Relaxed point defects in BiTaO4 (P-1)

Each is one defect in a periodic cell, named by the atoms that it adds and removes. Nearby atoms may have rearranged, and its site needn't be the most stable one. Unless it was free, the lattice is the bulk crystal's, which may come from another functional.

Ta in place of one O atom (Bi12O47Ta13, charge -3), loosely relaxed in r2SCAN:
72
Lattice="-5.6038 -1.6918 7.6245 -6.0509 7.6861 -0.0129 -5.1166 -5.9762 -7.5901" pbc="T T T"
O -9.017 -0.686 -7.24
O -5.424 -5.137 -6.591
Ta -6.745 -3.76 -6.103
O -8.521 -2.971 -5.721
O -10.714 0.188 -5.586
Ta -9.553 -1.379 -5.275
O -7.974 -0.358 -4.825
Bi -9.538 2.773 -4.538
O -6.566 -4.144 -4.156
O -9.83 -1.687 -3.441
O -4.17 -1.718 -3.381
Bi -6.708 -0.622 -2.962
Bi -12.405 -0.647 -2.851
O -8.486 1.719 -2.785
O -8.276 -5.743 -2.731
O -11.643 1.357 -2.54
Ta -6.652 -4.691 -2.339
O -5.958 1.309 -2.291
Ta -7.123 3.002 -2.317
O -8.142 4.664 -2.05
O -7.795 -3.037 -1.984
O -10.933 -3.456 -1.887
O -4.979 -3.792 -1.691
Ta -9.498 -2.277 -1.467
Ta -3.858 -2.289 -1.495
O -5.417 3.719 -1.517
O -13.953 -0.629 -1.283
O -8.275 -0.553 -1.342
O -10.854 -0.796 -1.157
O -2.689 -0.533 -1.248
O -5.244 -0.972 -1.021
Bi -9.76 1.108 -0.87
Bi -4.248 1.103 -0.79
Bi -9.277 -5.523 -0.611
O -13.073 2.525 -0.419
O -7.678 2.58 -0.386
O -9.625 5.085 0.421
O -9.324 -2.298 0.45
Ta -15.248 -0.275 0.602
Bi -12.484 -1.182 0.92
Bi -7.053 -1.133 0.879
Bi -7.662 6.439 0.944
O -5.958 0.836 1.045
O -8.559 0.504 1.141
O -11.326 0.897 1.095
O -2.896 0.486 1.47
Ta -7.337 2.226 1.47
Ta -12.925 2.017 1.557
O -6.102 3.6 1.729
O -11.749 3.684 1.716
O -11.14 -3.998 1.778
O -8.292 -4.245 1.954
O -9.024 2.993 2.136
Ta -10.189 4.569 2.292
Ta -9.54 -2.914 2.38
O -5.215 -1.396 2.512
O -10.891 -1.369 2.723
O -8.127 -1.617 2.841
O -8.599 5.701 2.848
Bi -9.991 0.602 2.966
Bi -4.499 0.583 3.054
O -7.078 1.51 3.345
O -12.086 1.641 3.501
O -10.568 4.237 4.226
Bi -6.714 -2.191 4.779
O -8.797 0.094 4.988
O -5.968 -0.204 5.112
Ta -7.311 1.292 5.271
O -8.443 2.887 5.283
Ta -10.042 3.658 6.029
O -11.485 4.871 6.673
O -7.566 0.887 7.21

Ta in place of one O atom (Bi12O47Ta13, charge +2, atomic moments summing to 0.8 μB), loosely relaxed in r2SCAN:
72
Lattice="-5.6038 -1.6918 7.6245 -6.0509 7.6861 -0.0129 -5.1166 -5.9762 -7.5901" pbc="T T T"
O -9.084 -0.778 -7.284
Ta -9.719 1.094 -6.701
O -5.273 -5.125 -6.464
Ta -6.689 -3.827 -6.15
O -8.428 -2.979 -5.627
Ta -9.509 -1.485 -5.308
O -10.804 0.23 -5.341
O -8.214 0.025 -5.132
Bi -9.643 2.782 -4.329
O -6.511 -4.242 -4.189
O -4.185 -1.854 -3.436
O -9.657 -1.605 -3.429
Bi -12.108 -0.538 -3.081
Bi -7.033 -0.199 -3.028
O -8.499 1.585 -2.708
O -8.162 -5.893 -2.633
O -11.443 1.451 -2.554
O -5.85 1.568 -2.537
Ta -6.684 -4.688 -2.376
Ta -7.162 3.141 -2.143
O -7.862 -3.126 -2.023
O -8.355 4.614 -1.865
O -10.991 -3.334 -1.744
O -5.126 -3.757 -1.533
Ta -4.055 -2.23 -1.521
O -13.612 -0.909 -1.507
O -5.622 3.986 -1.537
Ta -9.441 -2.24 -1.436
O -5.369 -0.809 -1.184
O -8.272 -0.525 -1.167
O -2.77 -0.549 -1.206
O -10.823 -0.741 -1.122
Bi -4.239 1.103 -0.775
Bi -9.748 1.172 -0.826
Bi -9.277 -5.764 -0.622
O -7.632 2.447 -0.355
O -13.095 2.502 -0.36
O -9.234 -2.498 0.425
O -3.708 -2.424 0.48
Bi -12.329 -1.243 0.668
Bi -7.801 6.425 0.759
Bi -6.975 -1.122 0.86
O -5.835 0.879 1.048
O -2.909 0.493 1.321
O -11.557 0.824 1.253
O -8.456 0.478 1.459
Ta -12.803 2.293 1.519
Ta -7.266 2.217 1.563
O -11.268 -3.938 1.683
O -6.071 3.696 1.668
O -11.744 3.776 1.703
O -8.609 -4.758 1.872
O -8.947 3.087 2.135
Ta -9.61 -3.042 2.346
Ta -10.074 4.677 2.353
O -10.721 -1.421 2.6
O -5.284 -1.379 2.588
O -7.976 -2.09 2.694
O -8.619 5.827 2.831
Bi -4.469 0.541 3.105
Bi -9.96 0.531 3.153
O -6.781 1.681 3.401
O -12.887 1.783 3.507
O -10.597 4.275 4.191
Bi -6.89 -1.987 4.664
O -8.424 -0.21 4.682
O -5.782 -0.138 5.142
O -8.702 2.464 5.22
Ta -7.181 1.318 5.302
Ta -9.948 3.779 5.918
O -11.22 5.094 6.796
O -7.552 0.737 7.161

Ta in place of one O atom (Bi12O47Ta13, charge +4, atomic moments summing to 0.8 μB), loosely relaxed in r2SCAN:
72
Lattice="-5.6038 -1.6918 7.6245 -6.0509 7.6861 -0.0129 -5.1166 -5.9762 -7.5901" pbc="T T T"
O -9.01 -0.843 -7.198
O -5.521 -5.042 -6.525
Ta -6.891 -3.763 -6.033
O -8.682 -3.017 -5.587
O -10.385 0.486 -5.532
Ta -9.71 -1.425 -5.283
O -7.996 -0.21 -4.932
Bi -10.031 2.574 -4.586
O -6.716 -4.262 -4.134
O -4.262 -1.776 -3.413
O -9.898 -1.687 -3.433
Bi -6.57 -0.509 -3.119
Bi -12.642 -0.272 -2.787
O -8.716 1.996 -2.746
O -8.026 -6.12 -2.603
O -5.943 1.505 -2.612
O -11.411 1.504 -2.534
Ta -7.182 3.113 -2.296
Ta -6.693 -4.659 -2.229
O -7.804 -3.063 -2.01
O -8.19 4.758 -1.983
O -5.044 -3.74 -1.641
Ta -9.38 -2.1 -1.558
O -5.472 3.937 -1.61
O -10.725 -3.604 -1.55
Ta -3.908 -2.222 -1.485
O -8.292 -0.438 -1.401
O -2.678 -0.43 -1.385
O -10.92 -0.853 -1.122
O -5.266 -0.816 -1.09
Bi -9.744 1.187 -0.974
O -13.882 -0.504 -0.84
Bi -4.191 1.158 -0.814
Bi -9.442 -6.391 -0.69
O -7.611 2.476 -0.392
O -7.115 -5.125 -0.313
Bi -11.989 -2.601 0.028
O -9.356 -2.438 0.423
O -9.591 5.213 0.397
Bi -7.445 6.576 0.758
Bi -6.926 -1.05 0.913
O -5.812 0.942 1.141
Ta -13.95 -0.654 1.216
O -2.978 0.521 1.217
O -12.433 0.505 1.313
O -8.414 0.528 1.505
Ta -7.339 2.279 1.49
Ta -12.901 2.417 1.58
O -6.259 3.901 1.64
O -11.637 3.778 1.688
O -11.294 -3.95 1.798
O -8.585 -4.676 2.045
O -8.979 3.046 2.135
Ta -9.957 4.739 2.287
Ta -9.533 -2.926 2.378
O -5.204 -1.385 2.492
O -10.754 -1.435 2.685
O -8.446 5.882 2.671
O -7.966 -1.952 2.766
Bi -4.423 0.602 2.934
Bi -10.159 0.602 3.041
O -6.743 1.852 3.431
O -12.483 1.961 3.517
O -10.146 4.403 4.249
Bi -6.688 -2.318 4.691
O -8.804 0.384 4.75
O -6.07 -0.256 5.144
Ta -7.195 1.33 5.17
O -8.159 3.1 5.638
Ta -9.988 3.75 6.09
O -11.319 5.15 6.545
O -7.618 1.059 7.271

Ta in place of one O atom (Bi12O47Ta13, charge +6, atomic moments summing to 0.8 μB), loosely relaxed in r2SCAN:
72
Lattice="-5.6038 -1.6918 7.6245 -6.0509 7.6861 -0.0129 -5.1166 -5.9762 -7.5901" pbc="T T T"
O -9.212 -0.776 -7.198
O -5.367 -5.12 -6.472
Ta -6.879 -3.865 -6.093
O -5.781 -2.227 -5.813
O -8.58 -3.032 -5.516
Ta -9.613 -1.408 -5.333
O -10.83 0.256 -4.995
O -8.128 -0.237 -4.841
Bi -10.103 2.253 -4.658
O -6.398 -4.311 -4.183
O -9.902 -1.767 -3.358
O -4.061 -1.521 -3.431
Bi -12.193 -0.487 -2.984
Bi -7.123 -0.239 -2.83
O -8.151 -5.893 -2.75
O -8.452 1.672 -2.681
O -5.776 1.484 -2.598
O -11.394 1.5 -2.459
Ta -6.722 -4.665 -2.329
Ta -7.087 3.123 -2.268
O -8.214 4.651 -2.065
O -7.752 -3.042 -2.037
O -5.053 -3.63 -1.766
O -5.366 3.811 -1.678
Ta -9.483 -2.401 -1.61
O -10.496 -3.968 -1.522
Ta -3.873 -2.164 -1.527
O -13.893 -0.555 -1.282
O -2.624 -0.501 -1.253
O -5.291 -0.849 -1.037
O -8.394 -0.633 -0.96
Bi -9.284 -6.528 -0.859
O -10.925 -1.105 -0.936
Bi -9.802 2.054 -0.915
Bi -4.07 1.174 -0.833
O -13.102 2.433 -0.405
O -7.505 2.492 -0.377
O -9.598 5.154 0.36
O -9.184 -2.413 0.538
Ta -9.823 -0.466 0.589
Bi -6.552 -1.217 0.718
Bi -12.978 -1.212 0.803
Bi -7.456 6.471 0.868
O -11.299 0.837 1.126
O -5.84 0.832 1.084
O -2.883 0.441 1.37
O -14.087 0.548 1.367
O -8.387 0.394 1.531
Ta -7.223 2.208 1.549
Ta -12.814 2.25 1.489
O -11.675 3.742 1.591
O -6.198 3.789 1.692
O -8.442 -4.546 2.038
O -8.987 2.911 2
Ta -9.777 -3.204 2.31
Ta -9.971 4.588 2.27
O -10.361 -1.248 2.398
O -5.142 -1.462 2.489
O -8.47 5.679 2.773
Bi -4.469 0.536 3.054
Bi -10.123 0.814 3.437
O -12.431 1.759 3.459
O -6.778 1.762 3.472
O -10.377 4.132 4.139
Bi -6.703 -2.271 4.747
O -8.564 0.089 4.845
O -5.878 -0.319 5.093
Ta -7.11 1.314 5.324
O -8.212 2.921 5.532
Ta -9.925 3.727 5.988
O -11.424 5.035 6.399
O -7.605 0.784 7.241

Ta in place of one Bi atom (Bi11O48Ta13, charge +2), loosely relaxed in r2SCAN:
72
Lattice="-5.6038 -1.6918 7.6245 -6.0509 7.6861 -0.0129 -5.1166 -5.9762 -7.5901" pbc="T T T"
O -9.18 -0.835 -7.159
O -5.164 -4.912 -6.498
Ta -6.707 -3.7 -6.153
O -8.425 -2.97 -5.411
Ta -9.532 -1.4 -5.218
O -10.607 0.524 -4.978
O -8.028 -0.259 -4.794
Ta -10.088 2.298 -4.832
O -5.787 -4.449 -4.124
O -9.954 -1.772 -3.411
O -4.213 -1.672 -3.379
O -8.979 2.345 -3.238
Bi -6.693 -0.683 -2.961
O -8.171 -5.743 -2.861
Bi -12.323 -0.711 -2.842
O -6.141 1.398 -2.516
Ta -7.241 3.078 -2.436
Ta -6.618 -4.729 -2.3
O -11.634 1.271 -2.257
O -7.73 -3.071 -2.2
O -8.191 4.761 -2.073
O -10.604 -3.825 -1.709
O -5.566 3.907 -1.718
O -5.025 -3.761 -1.515
Ta -9.421 -2.357 -1.459
Ta -3.893 -2.274 -1.464
O -8.329 -0.55 -1.462
O -13.91 -0.524 -1.305
O -2.656 -0.459 -1.229
O -5.257 -0.875 -1.07
Bi -9.334 -6.531 -0.965
O -10.861 -1.028 -0.959
Bi -4.213 1.145 -0.929
Bi -9.861 0.994 -0.764
O -7.724 2.536 -0.507
O -7.212 -5.145 -0.384
O -9.049 -2.649 0.399
O -9.487 5.249 0.423
Bi -6.969 -1.104 0.925
Bi -7.64 6.49 0.877
Bi -12.602 -1.136 0.967
O -11.532 0.943 1.049
O -5.94 0.972 1.076
O -8.547 0.525 1.259
Ta -7.331 2.341 1.368
O -14.165 0.534 1.536
O -2.774 0.541 1.507
Ta -12.916 2.358 1.497
O -11.813 3.879 1.624
O -6.188 3.839 1.66
O -11.318 -3.814 1.772
O -9.086 2.992 1.997
O -8.625 -4.763 2.206
Ta -9.572 -2.997 2.365
O -10.773 -1.354 2.448
O -5.163 -1.342 2.45
Ta -10.076 4.654 2.377
O -8.052 -1.867 2.75
O -8.494 5.695 2.804
Bi -10.065 0.671 2.932
Bi -4.497 0.664 2.988
O -12.342 1.836 3.389
O -7.013 1.775 3.391
O -10.381 4.232 4.188
Bi -6.76 -2.321 4.726
O -8.746 0.186 4.872
O -5.979 -0.291 5.065
Ta -7.209 1.349 5.213
O -8.272 2.956 5.592
Ta -10.009 3.692 6.189
O -11.374 5.091 6.511
O -7.575 0.802 7.255

Bi in place of one O atom (Bi13O47Ta12, charge +1), loosely relaxed in r2SCAN:
72
Lattice="-5.6038 -1.6918 7.6245 -6.0509 7.6861 -0.0129 -5.1166 -5.9762 -7.5901" pbc="T T T"
O -9.184 -0.643 -7.187
O -5.425 -5.132 -6.431
Ta -6.849 -3.837 -6.095
O -8.668 -3.078 -5.712
Ta -9.59 -1.405 -5.234
O -10.705 0.303 -4.984
O -7.954 -0.585 -4.83
Bi -10.118 2.396 -4.358
O -6.575 -4.171 -4.127
O -9.898 -1.882 -3.411
O -4.288 -1.675 -3.362
Bi -12.253 -0.603 -2.959
Bi -6.682 -0.635 -2.919
O -8.288 -5.634 -2.703
O -8.668 1.912 -2.741
O -5.956 1.436 -2.555
O -11.598 1.43 -2.461
Ta -6.73 -4.624 -2.274
Ta -7.13 3.099 -2.345
O -8.221 4.712 -2.056
O -7.643 -2.87 -2.019
O -14.05 -0.453 -1.709
O -10.628 -3.77 -1.634
O -4.984 -3.769 -1.621
O -5.482 3.913 -1.633
Ta -9.407 -2.305 -1.482
Ta -3.877 -2.254 -1.392
O -8.3 -0.483 -1.352
O -2.696 -0.45 -1.349
O -10.846 -0.949 -1
O -5.276 -0.887 -0.993
Bi -4.163 1.177 -0.902
Bi -9.338 -6.45 -0.844
Bi -9.662 1.167 -0.833
O -7.677 2.523 -0.422
O -7.27 -4.977 -0.331
O -9.169 -2.618 0.411
O -9.489 5.21 0.437
Bi -12.036 -2.268 0.452
Bi -6.952 -1.048 0.916
Bi -7.362 6.523 0.909
O -5.958 0.972 1.137
O -11.652 1.164 1.118
Bi -13.738 -0.152 1.21
O -8.567 0.542 1.319
O -2.891 0.437 1.376
O -5.72 -3.51 1.541
Ta -7.362 2.353 1.485
Ta -12.78 2.664 1.507
O -6.265 3.872 1.615
O -11.223 -4.043 1.798
O -9.116 3.032 2.044
O -8.537 -4.719 2.156
O -10.793 -1.483 2.293
Ta -9.52 -3.038 2.429
Ta -9.997 4.777 2.379
O -5.148 -1.292 2.501
O -8.053 -1.878 2.784
O -8.479 5.813 2.847
Bi -10.194 0.569 2.876
Bi -4.484 0.718 2.962
O -6.969 1.884 3.434
O -12.46 1.957 3.452
O -10.466 4.169 4.129
Bi -6.73 -2.319 4.712
O -8.812 0.323 4.846
O -6.079 -0.268 5.009
Ta -7.219 1.325 5.234
O -8.202 3.038 5.688
Ta -9.976 3.79 6.089
O -11.425 5.109 6.531
O -7.602 0.837 7.232

Bi in place of one O atom (Bi13O47Ta12, charge +3), loosely relaxed in r2SCAN:
72
Lattice="-5.6038 -1.6918 7.6245 -6.0509 7.6861 -0.0129 -5.1166 -5.9762 -7.5901" pbc="T T T"
O -9.183 -0.666 -7.149
O -5.437 -5.135 -6.501
Ta -6.854 -3.843 -6.048
O -5.627 -2.349 -5.741
O -8.527 -2.92 -5.507
Ta -9.632 -1.324 -5.254
O -10.881 0.301 -5.005
O -8.195 -0.119 -4.733
Bi -10.27 2.331 -4.459
O -6.387 -4.338 -4.118
O -9.961 -1.821 -3.427
O -4.218 -1.714 -3.366
Bi -6.645 -0.574 -3.058
Bi -12.297 -0.587 -2.913
O -8.735 2.01 -2.753
O -8.297 -5.699 -2.714
O -11.525 1.418 -2.492
O -5.992 1.437 -2.526
Ta -7.192 3.088 -2.346
Ta -6.716 -4.688 -2.212
O -7.65 -2.959 -2.1
O -8.188 4.759 -2.033
O -10.603 -3.758 -1.681
O -5.003 -3.785 -1.608
Ta -9.336 -2.238 -1.583
O -5.485 3.922 -1.619
O -8.286 -0.492 -1.452
Ta -3.895 -2.264 -1.408
O -13.968 -0.371 -1.283
O -2.707 -0.446 -1.324
O -10.863 -0.936 -1.098
O -5.293 -0.877 -1.067
Bi -9.477 -6.403 -0.958
Bi -9.695 1.137 -0.858
Bi -4.244 1.149 -0.896
O -7.678 2.55 -0.427
O -7.217 -5.142 -0.331
Bi -11.823 -2.634 0.165
O -9.303 -2.57 0.365
O -9.561 5.226 0.44
Bi -6.918 -1.048 0.927
Bi -7.446 6.527 0.885
Bi -13.448 -0.405 1.09
O -5.938 0.976 1.114
O -11.557 1.112 1.13
O -8.535 0.545 1.291
O -2.937 0.504 1.378
Ta -7.366 2.355 1.451
O -5.747 -3.565 1.625
Ta -12.78 2.585 1.551
O -6.215 3.848 1.627
O -8.527 -4.682 2.103
O -9.083 3.068 2.054
Ta -9.514 -3.008 2.44
Ta -10.003 4.781 2.378
O -10.83 -1.485 2.45
O -5.188 -1.281 2.515
O -8.053 -1.834 2.77
O -8.52 5.868 2.812
Bi -10.138 0.554 2.853
Bi -4.509 0.72 2.965
O -6.983 1.828 3.418
O -12.474 1.892 3.431
O -10.322 4.261 4.212
Bi -6.788 -2.347 4.727
O -8.784 0.288 4.894
O -6.051 -0.277 5.11
Ta -7.247 1.327 5.203
O -8.174 3.066 5.707
Ta -10.016 3.763 6.121
O -11.412 5.112 6.513
O -7.553 0.962 7.308

Bi in place of one O atom (Bi13O47Ta12, charge +5), loosely relaxed in r2SCAN:
72
Lattice="-5.6038 -1.6918 7.6245 -6.0509 7.6861 -0.0129 -5.1166 -5.9762 -7.5901" pbc="T T T"
O -9.065 -0.798 -7.25
O -5.42 -5.088 -6.498
Ta -6.799 -3.762 -6.156
O -8.494 -2.972 -5.515
O -10.628 0.399 -5.258
Ta -9.544 -1.397 -5.236
O -7.974 -0.152 -5.003
O -6.381 -4.198 -4.131
Bi -10.376 2.4 -4.137
O -4.228 -1.931 -3.437
O -9.807 -1.657 -3.397
Bi -6.705 -0.595 -2.981
Bi -12.383 -0.599 -2.84
O -8.318 -5.55 -2.714
O -8.758 1.925 -2.658
O -5.994 1.411 -2.586
O -11.586 1.454 -2.57
Ta -7.177 3.058 -2.305
Ta -6.74 -4.519 -2.199
O -7.681 -2.869 -1.99
O -8.148 4.735 -1.964
O -10.555 -3.74 -1.707
O -4.939 -3.851 -1.646
O -5.436 3.753 -1.635
Ta -3.867 -2.275 -1.469
Ta -9.438 -2.107 -1.442
O -13.986 -0.545 -1.4
O -2.706 -0.5 -1.302
O -8.257 -0.426 -1.294
O -5.282 -0.905 -1.142
Bi -9.591 -5.559 -1.015
O -10.86 -0.858 -1.039
Bi -4.247 1.114 -0.863
Bi -9.641 1.217 -0.751
O -7.194 -5.155 -0.374
O -7.689 2.503 -0.37
O -9.184 -2.58 0.402
O -9.606 5.198 0.439
Bi -15.045 -0.355 0.669
Bi -12.094 -1.75 0.938
Bi -6.984 -1.112 0.905
Bi -7.649 6.516 0.851
O -5.89 0.919 1.029
O -11.963 0.616 1.228
O -2.942 0.546 1.288
O -8.493 0.506 1.437
Ta -12.8 2.297 1.533
Ta -7.28 2.32 1.517
O -11.633 3.711 1.568
O -11.285 -3.87 1.654
O -6.113 3.812 1.664
O -8.616 -4.944 1.924
O -8.951 3.064 2.165
Ta -10.043 4.694 2.337
Ta -9.444 -3.217 2.377
O -5.254 -1.415 2.494
O -10.636 -1.515 2.559
O -7.929 -2.16 2.766
Bi -4.53 0.621 2.895
O -8.592 5.839 2.863
Bi -10.12 0.563 3.006
O -6.797 1.741 3.401
O -12.599 1.885 3.49
O -10.54 4.182 4.187
O -8.727 0.169 4.737
Bi -6.688 -2.309 4.757
O -5.973 -0.241 5.118
Ta -7.291 1.316 5.199
O -8.24 2.982 5.436
Ta -9.985 3.629 5.96
O -11.356 4.938 6.732
O -7.582 0.868 7.176

Bi in place of one O atom (Bi13O47Ta12, charge -1), loosely relaxed in r2SCAN:
72
Lattice="-5.6038 -1.6918 7.6245 -6.0509 7.6861 -0.0129 -5.1166 -5.9762 -7.5901" pbc="T T T"
O -9.24 -0.879 -7.237
O -5.515 -5.154 -6.436
Ta -6.857 -3.791 -6.094
O -8.693 -3.099 -5.695
Ta -9.604 -1.4 -5.234
O -7.908 -0.64 -4.896
O -10.808 0.22 -4.896
Bi -10.203 2.311 -4.362
O -6.662 -4.187 -4.144
O -9.885 -1.882 -3.408
O -4.292 -1.634 -3.367
Bi -12.3 -0.637 -2.958
Bi -6.679 -0.687 -2.884
O -8.633 1.888 -2.845
O -8.314 -5.657 -2.653
O -5.971 1.368 -2.496
O -11.669 1.382 -2.422
Ta -7.117 3.045 -2.406
Ta -6.766 -4.642 -2.259
O -8.22 4.672 -2.121
O -7.694 -2.9 -2.028
O -4.963 -3.783 -1.708
O -14.089 -0.497 -1.671
O -5.477 3.847 -1.678
O -10.637 -3.786 -1.645
Ta -9.451 -2.308 -1.437
Ta -3.863 -2.283 -1.436
O -8.293 -0.525 -1.358
O -2.691 -0.483 -1.355
O -10.866 -0.948 -0.966
O -5.286 -0.935 -0.997
Bi -9.467 -6.545 -0.871
Bi -4.166 1.159 -0.874
Bi -9.67 1.138 -0.833
O -7.682 2.541 -0.442
O -7.117 -4.887 -0.327
O -9.115 -2.623 0.424
O -9.504 5.194 0.411
Bi -12.28 -2.051 0.655
Bi -7.453 6.518 0.905
Bi -6.899 -1.086 0.97
O -5.908 0.982 1.122
O -11.067 1.536 1.066
Bi -13.876 0.148 1.273
O -2.939 0.454 1.331
O -8.516 0.567 1.258
Ta -7.343 2.341 1.452
Ta -12.6 2.582 1.472
O -5.753 -3.377 1.623
O -6.235 3.842 1.61
O -11.158 -4.078 1.8
O -9.006 3.126 2.11
O -8.326 -4.546 2.269
O -10.828 -1.46 2.256
Ta -9.497 -3.065 2.393
Ta -10.032 4.775 2.391
O -5.14 -1.216 2.526
O -8.151 -1.718 2.816
Bi -10.092 0.53 2.852
O -8.527 5.884 2.867
Bi -4.467 0.775 2.975
O -6.961 1.826 3.414
O -12.27 1.899 3.437
O -10.499 4.186 4.126
Bi -6.767 -2.344 4.65
O -8.823 0.325 4.902
O -6.157 -0.307 4.986
Ta -7.23 1.33 5.242
O -8.245 3.023 5.599
Ta -9.996 3.724 6.117
O -11.477 5.049 6.506
O -7.619 0.845 7.233

Bi in place of one O atom (Bi13O47Ta12, charge -3), loosely relaxed in r2SCAN:
72
Lattice="-5.6038 -1.6918 7.6245 -6.0509 7.6861 -0.0129 -5.1166 -5.9762 -7.5901" pbc="T T T"
O -9.008 -0.825 -7.301
O -5.427 -5.043 -6.631
Ta -6.784 -3.678 -6.125
O -8.519 -2.94 -5.563
Ta -9.591 -1.291 -5.511
O -10.742 0.331 -5.265
O -8.015 -0.229 -4.859
Bi -10.124 2.304 -4.487
O -6.308 -4.297 -4.233
O -9.995 -1.64 -3.607
O -4.356 -1.661 -3.204
Bi -12.411 -0.573 -3.105
Bi -6.671 -0.627 -3.032
O -7.781 -2.823 -2.732
O -11.53 1.43 -2.734
O -8.775 1.904 -2.724
O -8.176 -5.746 -2.639
O -5.976 1.384 -2.386
Ta -6.804 -4.542 -2.308
Ta -7.237 2.975 -2.281
O -8.266 4.648 -2.043
Ta -9.464 -1.979 -1.842
O -5.001 -3.8 -1.667
O -10.947 -3.282 -1.716
O -5.571 3.841 -1.568
O -13.812 -0.72 -1.433
O -8.21 -0.516 -1.4
Ta -3.857 -2.307 -1.347
O -2.697 -0.559 -1.165
O -10.772 -0.714 -1.052
O -5.256 -0.897 -0.902
Bi -4.204 1.164 -0.785
Bi -10.318 1.411 -0.75
Bi -9.234 -6.591 -0.663
O -12.51 1.997 -0.495
O -7.697 2.55 -0.332
Bi -8.352 -3.66 0.036
O -9.585 5.085 0.486
Bi -6.955 -1.055 0.751
Bi -7.445 6.571 0.845
Bi -12.52 -1.201 0.905
O -5.685 1.191 1.056
O -14.007 0.408 1.326
O -2.902 0.587 1.282
O -11.405 0.775 1.316
O -8.512 0.658 1.5
Ta -7.326 2.304 1.505
Ta -12.949 2.171 1.577
O -6.17 3.888 1.574
O -11.221 -3.878 1.757
O -11.604 3.578 1.773
O -8.824 3.236 2.318
O -5.248 -1.321 2.417
Ta -10.159 4.68 2.373
Ta -9.525 -3.169 2.594
O -10.673 -1.455 2.564
O -8.55 -4.897 2.694
O -8.044 -2.029 2.693
Bi -4.469 0.663 2.911
O -8.658 5.992 2.888
Bi -10.028 0.569 3.094
O -6.703 1.707 3.406
O -12.444 1.639 3.503
O -10.55 4.357 4.233
Bi -6.888 -1.943 4.77
O -8.377 -0.143 4.773
O -8.618 2.649 5.231
O -5.799 -0.113 5.312
Ta -7.149 1.43 5.297
Ta -10.093 3.704 6.036
O -11.51 4.927 6.62
O -7.607 0.962 7.223

Bi in place of one O atom (Bi13O47Ta12, charge +2, atomic moments summing to 0.8 μB), loosely relaxed in r2SCAN:
72
Lattice="-5.6038 -1.6918 7.6245 -6.0509 7.6861 -0.0129 -5.1166 -5.9762 -7.5901" pbc="T T T"
O -9.13 -0.744 -7.193
O -5.449 -5.114 -6.485
Ta -6.852 -3.828 -6.05
O -8.606 -3.002 -5.598
Ta -9.626 -1.366 -5.274
O -10.775 0.325 -5.044
O -8.132 -0.304 -4.729
Bi -10.126 2.39 -4.48
O -6.498 -4.233 -4.114
O -9.91 -1.894 -3.438
O -4.232 -1.726 -3.364
Bi -12.283 -0.604 -2.977
Bi -6.633 -0.592 -3.021
O -8.72 1.986 -2.755
O -8.302 -5.651 -2.696
O -11.574 1.413 -2.478
O -5.997 1.437 -2.519
Ta -7.167 3.099 -2.329
Ta -6.711 -4.669 -2.24
O -7.629 -2.922 -1.996
O -8.182 4.757 -2.011
O -5.466 3.89 -1.65
O -4.983 -3.795 -1.601
O -10.647 -3.726 -1.629
Ta -9.352 -2.243 -1.565
O -13.995 -0.454 -1.565
Ta -3.889 -2.263 -1.408
O -8.309 -0.478 -1.431
O -2.688 -0.45 -1.305
O -10.88 -0.937 -1.1
O -5.273 -0.872 -1.034
Bi -9.34 -6.475 -0.875
Bi -9.72 1.15 -0.872
Bi -4.209 1.155 -0.875
O -7.694 2.548 -0.418
O -7.248 -5.105 -0.322
Bi -11.949 -2.578 0.127
O -9.336 -2.546 0.393
O -9.544 5.217 0.443
Bi -6.932 -1.036 0.92
Bi -7.415 6.537 0.881
O -5.938 0.986 1.103
O -11.577 1.179 1.139
Bi -13.446 -0.355 1.253
O -8.547 0.553 1.332
O -2.927 0.494 1.36
Ta -7.377 2.35 1.465
O -5.757 -3.522 1.586
Ta -12.798 2.637 1.55
O -6.265 3.872 1.64
O -11.28 -3.982 1.839
O -8.57 -4.694 2.099
O -9.083 3.075 2.076
Ta -9.538 -2.977 2.425
Ta -10.017 4.793 2.372
O -10.791 -1.442 2.527
O -5.192 -1.268 2.501
O -8.022 -1.891 2.757
O -8.537 5.879 2.834
Bi -10.157 0.605 2.902
Bi -4.495 0.73 2.964
O -6.948 1.807 3.418
O -12.485 1.957 3.458
O -10.435 4.21 4.163
Bi -6.751 -2.35 4.743
O -8.773 0.255 4.866
O -6.024 -0.292 5.117
Ta -7.215 1.273 5.207
O -8.176 3.029 5.653
Ta -9.988 3.761 6.096
O -11.412 5.065 6.549
O -7.582 0.956 7.28
